Relaxed structures: Fm-3m Cu(100) on R-3m RbTmO2(10-14)

12 cells of Cu(100) on 3 of RbTmO2(10-14), with [011] along [20-2-1]; the film is strained by +1.1% and −0.1% in the plane and −0.7% along its normal. The learned potential PET-MAD placed the film on the substrate, for up to three pairs of terminations. DFT then relaxed up to 6 Å on each side of the interface, with the rest of the substrate held and the rest of the film rigid, and the same atoms of each slab alone.

The interface (Cu84O48Rb24Tm24), relaxed in r2SCAN+rVV10:
180
Lattice="0 7.5617 0 -10.2098 0 0 0 0 44.8" pbc="T T F"
Rb -8.501 4.292 6.654
Rb -5.098 4.292 6.654
Rb -1.694 4.292 6.654
O -6.809 6.624 6.969
O -3.406 6.624 6.969
O -0.003 6.624 6.969
Tm -8.509 0.462 7.244
Tm -5.106 0.462 7.244
Tm -1.703 0.462 7.244
O -6.808 2.032 7.352
O -3.405 2.032 7.352
O -0.001 2.032 7.352
O -8.509 0.632 9.429
O -5.105 0.632 9.429
O -1.702 0.632 9.429
Tm -6.807 2.183 9.636
Tm -3.404 2.183 9.636
Tm -0.001 2.183 9.636
Rb -10.207 5.848 9.637
Rb -6.804 5.848 9.637
Rb -3.401 5.848 9.637
O -8.509 3.636 9.924
O -5.106 3.636 9.924
O -1.703 3.636 9.924
O -6.806 2.214 11.99
O -3.403 2.214 11.99
O 0 2.214 11.99
Tm -8.508 3.684 12.246
Tm -5.105 3.684 12.246
Tm -1.702 3.684 12.246
Rb -8.508 7.465 12.246
Rb -5.105 7.465 12.246
Rb -1.702 7.465 12.246
O -6.806 5.154 12.502
O -3.403 5.154 12.502
O 0 5.154 12.502
O -8.508 3.746 14.508
O -5.105 3.746 14.508
O -1.702 3.746 14.508
Rb -6.806 1.435 14.764
Rb -3.403 1.435 14.764
Rb 0 1.435 14.764
Tm -6.806 5.216 14.764
Tm -3.403 5.216 14.764
Tm 0 5.216 14.764
O -8.508 6.686 15.02
O -5.105 6.686 15.02
O -1.702 6.686 15.02
O -6.806 5.277 17.026
O -3.403 5.277 17.026
O 0 5.277 17.026
Rb -8.508 2.967 17.282
Rb -5.105 2.967 17.282
Rb -1.702 2.967 17.282
Tm -8.508 6.748 17.282
Tm -5.105 6.748 17.282
Tm -1.702 6.748 17.282
O -6.806 0.656 17.538
O -3.403 0.656 17.538
O 0 0.656 17.538
O -8.508 6.809 19.544
O -5.105 6.809 19.544
O -1.702 6.809 19.544
Tm -6.806 0.718 19.8
Tm -3.403 0.718 19.8
Tm 0 0.718 19.8
Rb -6.806 4.498 19.8
Rb -3.403 4.498 19.8
Rb 0 4.498 19.8
O -8.508 2.188 20.056
O -5.105 2.188 20.056
O -1.702 2.188 20.056
O -6.803 0.791 22.059
O -3.403 0.793 22.062
O -0.003 0.791 22.059
Tm -8.508 2.232 22.312
Tm -5.099 2.242 22.327
Tm -1.707 2.242 22.327
Rb -8.508 6.061 22.406
Rb -5.105 6.071 22.416
Rb -1.701 6.072 22.422
O -10.208 3.738 22.621
O -6.808 3.738 22.621
O -3.403 3.758 22.66
O -8.508 2.277 24.521
O -5.097 2.301 24.522
O -1.709 2.301 24.522
Tm -10.2 3.698 24.82
Tm -6.816 3.698 24.82
Tm -3.403 3.717 24.876
Rb -10.203 0.045 24.968
Rb -6.812 0.045 24.967
Rb -3.404 0.045 25.025
O -8.508 5.124 25.2
O -5.163 5.115 25.288
O -1.642 5.114 25.289
Cu -8.507 5.153 27.211
Cu -5.78 5.157 27.291
Cu -1.023 5.158 27.291
Cu -8.507 2.57 27.516
Cu -5.918 2.587 27.622
Cu -0.886 2.587 27.622
Cu -3.402 5.138 27.714
Cu -8.507 0.115 27.759
Cu -5.92 0.124 27.812
Cu -0.883 0.124 27.813
Cu -3.402 2.607 27.758
Cu -3.402 0.12 27.901
Cu -9.766 3.925 29.181
Cu -7.247 3.925 29.181
Cu -9.775 6.303 29.265
Cu -7.238 6.303 29.265
Cu -9.77 1.414 29.373
Cu -7.243 1.414 29.373
Cu -4.729 3.905 29.355
Cu -2.074 3.905 29.355
Cu -4.717 6.346 29.405
Cu -2.087 6.346 29.405
Cu -4.7 1.4 29.468
Cu -2.103 1.4 29.468
Cu -8.507 0.082 31.083
Cu -5.989 0.089 31.122
Cu -3.402 0.09 31.138
Cu -0.815 0.089 31.122
Cu -8.507 2.659 31.098
Cu -5.987 2.651 31.133
Cu -3.402 2.65 31.146
Cu -0.817 2.651 31.133
Cu -8.507 5.129 31.093
Cu -5.989 5.133 31.131
Cu -3.402 5.135 31.142
Cu -0.814 5.133 31.131
Cu -9.783 1.364 32.897
Cu -7.23 1.364 32.897
Cu -4.678 1.364 32.897
Cu -2.126 1.364 32.897
Cu -9.783 3.885 32.897
Cu -7.23 3.885 32.897
Cu -4.678 3.885 32.897
Cu -2.126 3.885 32.897
Cu -9.783 6.405 32.897
Cu -7.23 6.405 32.897
Cu -4.678 6.405 32.897
Cu -2.126 6.405 32.897
Cu -8.506 0.105 34.638
Cu -5.954 0.105 34.638
Cu -3.401 0.105 34.638
Cu -0.849 0.105 34.638
Cu -8.506 2.625 34.638
Cu -5.954 2.625 34.638
Cu -3.401 2.625 34.638
Cu -0.849 2.625 34.638
Cu -8.506 5.146 34.638
Cu -5.954 5.146 34.638
Cu -3.401 5.146 34.638
Cu -0.849 5.146 34.638
Cu -9.784 1.363 36.405
Cu -7.231 1.363 36.405
Cu -4.679 1.363 36.405
Cu -2.126 1.363 36.405
Cu -9.784 3.884 36.405
Cu -7.231 3.884 36.405
Cu -4.679 3.884 36.405
Cu -2.126 3.884 36.405
Cu -9.784 6.404 36.405
Cu -7.231 6.404 36.405
Cu -4.679 6.404 36.405
Cu -2.126 6.404 36.405
Cu -8.507 0.103 38.11
Cu -5.954 0.103 38.11
Cu -3.402 0.103 38.11
Cu -0.849 0.103 38.11
Cu -8.507 2.623 38.11
Cu -5.954 2.623 38.11
Cu -3.402 2.623 38.11
Cu -0.849 2.623 38.11
Cu -8.507 5.144 38.11
Cu -5.954 5.144 38.11
Cu -3.402 5.144 38.11
Cu -0.849 5.144 38.11

The strained slab of Fm-3m Cu(100) alone (Cu84), relaxed in r2SCAN+rVV10:
84
Lattice="0 7.5617 0 -10.2098 0 0 0 0 24" pbc="T T F"
Cu -8.507 0.113 6.763
Cu -5.955 0.112 6.763
Cu -3.402 0.115 6.763
Cu -0.85 0.113 6.763
Cu -8.506 2.634 6.762
Cu -5.954 2.633 6.763
Cu -3.401 2.635 6.763
Cu -0.849 2.634 6.763
Cu -8.506 5.155 6.762
Cu -5.953 5.153 6.763
Cu -3.401 5.156 6.763
Cu -0.849 5.154 6.763
Cu -9.783 1.374 8.465
Cu -7.23 1.373 8.465
Cu -4.678 1.374 8.465
Cu -2.126 1.374 8.465
Cu -9.782 3.894 8.465
Cu -7.231 3.894 8.465
Cu -4.678 3.894 8.465
Cu -2.125 3.895 8.465
Cu -9.783 6.415 8.465
Cu -7.23 6.414 8.465
Cu -4.678 6.414 8.465
Cu -2.126 6.415 8.465
Cu -8.507 0.113 10.233
Cu -5.954 0.113 10.233
Cu -3.402 0.113 10.233
Cu -0.849 0.114 10.233
Cu -8.507 2.634 10.233
Cu -5.954 2.634 10.233
Cu -3.402 2.634 10.233
Cu -0.849 2.634 10.233
Cu -8.507 5.154 10.233
Cu -5.954 5.155 10.233
Cu -3.402 5.154 10.233
Cu -0.849 5.155 10.233
Cu -9.783 1.374 12.002
Cu -7.23 1.374 12.002
Cu -4.678 1.374 12.002
Cu -2.126 1.374 12.002
Cu -9.783 3.894 12.002
Cu -7.23 3.894 12.002
Cu -4.678 3.894 12.002
Cu -2.126 3.894 12.002
Cu -9.783 6.415 12.002
Cu -7.23 6.415 12.002
Cu -4.678 6.415 12.002
Cu -2.126 6.415 12.002
Cu -8.506 0.114 13.742
Cu -5.954 0.114 13.742
Cu -3.401 0.114 13.742
Cu -0.849 0.114 13.742
Cu -8.506 2.635 13.742
Cu -5.954 2.635 13.742
Cu -3.401 2.635 13.742
Cu -0.849 2.635 13.742
Cu -8.506 5.155 13.742
Cu -5.954 5.155 13.742
Cu -3.401 5.155 13.742
Cu -0.849 5.155 13.742
Cu -9.784 1.372 15.509
Cu -7.231 1.372 15.509
Cu -4.679 1.372 15.509
Cu -2.126 1.372 15.509
Cu -9.784 3.893 15.509
Cu -7.231 3.893 15.509
Cu -4.679 3.893 15.509
Cu -2.126 3.893 15.509
Cu -9.784 6.413 15.509
Cu -7.231 6.413 15.509
Cu -4.679 6.413 15.509
Cu -2.126 6.413 15.509
Cu -8.507 0.112 17.215
Cu -5.954 0.112 17.215
Cu -3.402 0.112 17.215
Cu -0.849 0.112 17.215
Cu -8.507 2.633 17.215
Cu -5.954 2.633 17.215
Cu -3.402 2.633 17.215
Cu -0.849 2.633 17.215
Cu -8.507 5.153 17.215
Cu -5.954 5.153 17.215
Cu -3.402 5.153 17.215
Cu -0.849 5.153 17.215
